Relaxed surfaces of CuPtCo2 (P-3m1)

Miller indices refer to the conventional cell with roughly a = 5.2 Å, c = 12.7 Å. A slab's termination, or an adsorbate's site, needn't be the most stable one. Unless it was free, the lattice is the bulk crystal's, which may come from another functional.

A (0001) slab (12 Co, 6 Cu and 6 Pt atoms, net moment 23.8 μB), relaxed in RPBE:
24
Lattice="5.2569 0 0 -2.6284 4.5526 0 0 0 24.9415" pbc="T T F"
Cu 1.342 0.775 7.13
Cu 3.915 0.775 7.13
Cu 2.628 3.004 7.13
Pt 0 3.035 7.151
Pt 0 0 9.289
Co -1.264 2.305 9.339
Co 1.264 2.305 9.339
Co 0 4.494 9.339
Co 0 1.548 11.366
Pt 2.628 1.518 11.414
Co -1.288 3.779 11.366
Co 1.288 3.779 11.366
Pt 0 3.035 13.527
Co 1.34 0.774 13.576
Co 3.917 0.774 13.576
Co 2.628 3.005 13.576
Co 2.628 0.058 15.603
Co 1.365 2.247 15.603
Co 3.892 2.247 15.603
Pt 0 0 15.653
Cu 0 1.549 17.812
Pt 2.628 1.518 17.791
Cu -1.287 3.778 17.812
Cu 1.287 3.778 17.812

A (0001) slab with C added as an adsorbate (1 C, 12 Co, 6 Cu and 6 Pt atoms, net moment 23.5 μB), relaxed in RPBE with the first 16 atoms held:
25
Lattice="5.2569 0 0 -2.6284 4.5526 0 0 0 24.9415" pbc="T T F"
Cu 1.342 0.775 5.88
Cu 3.915 0.775 5.88
Pt 0 3.035 5.901
Cu 2.628 3.004 5.88
Pt 0 0 8.039
Co -1.264 2.305 8.089
Co 1.264 2.305 8.089
Co 0 4.494 8.089
Co 0 1.548 10.116
Co -1.288 3.779 10.116
Co 1.288 3.779 10.116
Pt 2.628 1.518 10.164
Co 1.34 0.774 12.326
Co 3.917 0.774 12.326
Pt 0 3.035 12.277
Co 2.628 3.005 12.326
Co 2.628 0.084 14.331
Co 1.345 2.242 14.341
Co 3.912 2.243 14.341
Pt 2.628 4.531 14.454
Cu 0 1.758 16.495
Pt 2.628 1.782 16.574
Cu -1.32 3.977 16.717
Cu 1.319 3.977 16.717
C 2.628 0.361 17.749

A (0001) slab with C added as an adsorbate (1 C, 12 Co, 6 Cu and 6 Pt atoms, net moment 23.7 μB), relaxed in RPBE with the first 16 atoms held:
25
Lattice="5.2569 0 0 -2.6284 4.5526 0 0 0 24.9415" pbc="T T F"
Cu 1.342 0.775 5.88
Cu 3.915 0.775 5.88
Pt 0 3.035 5.901
Cu 2.628 3.004 5.88
Pt 0 0 8.039
Co -1.264 2.305 8.089
Co 1.264 2.305 8.089
Co 0 4.494 8.089
Co 0 1.548 10.116
Co -1.288 3.779 10.116
Co 1.288 3.779 10.116
Pt 2.628 1.518 10.164
Co 1.34 0.774 12.326
Co 3.917 0.774 12.326
Pt 0 3.035 12.277
Co 2.628 3.005 12.326
Co 2.621 0.067 14.343
Co 1.368 2.236 14.343
Co 3.913 2.259 14.382
Pt 2.627 4.552 14.408
Cu 1.147 3.697 16.48
Pt 2.484 1.434 16.603
Cu -0.195 1.443 16.711
Cu -1.476 3.662 16.711
C 1.238 0.715 17.778

A (0001) slab with CH3 added as an adsorbate (1 C, 12 Co, 6 Cu, 3 H and 6 Pt atoms, net moment 24.3 μB), relaxed in RPBE with the first 16 atoms held:
28
Lattice="5.2569 0 0 -2.6284 4.5526 0 0 0 24.9415" pbc="T T F"
Cu 1.342 0.775 5.88
Cu 3.915 0.775 5.88
Pt 0 3.035 5.901
Cu 2.628 3.004 5.88
Pt 0 0 8.039
Co -1.264 2.305 8.089
Co 1.264 2.305 8.089
Co 0 4.494 8.089
Co 0 1.548 10.116
Co -1.288 3.779 10.116
Co 1.288 3.779 10.116
Pt 2.628 1.518 10.164
Co 1.34 0.774 12.326
Co 3.917 0.774 12.326
Pt 0 3.035 12.277
Co 2.628 3.005 12.326
Pt 0 0 14.395
Co 2.629 0.09 14.372
Co 1.393 2.231 14.372
Co 3.865 2.231 14.372
Cu 0.002 1.548 16.53
Cu -1.286 3.776 16.529
Cu 1.287 3.776 16.53
Pt 2.63 1.515 16.704
C 2.634 1.51 18.828
H 2.505 0.485 19.198
H 3.587 1.909 19.199
H 1.812 2.134 19.202
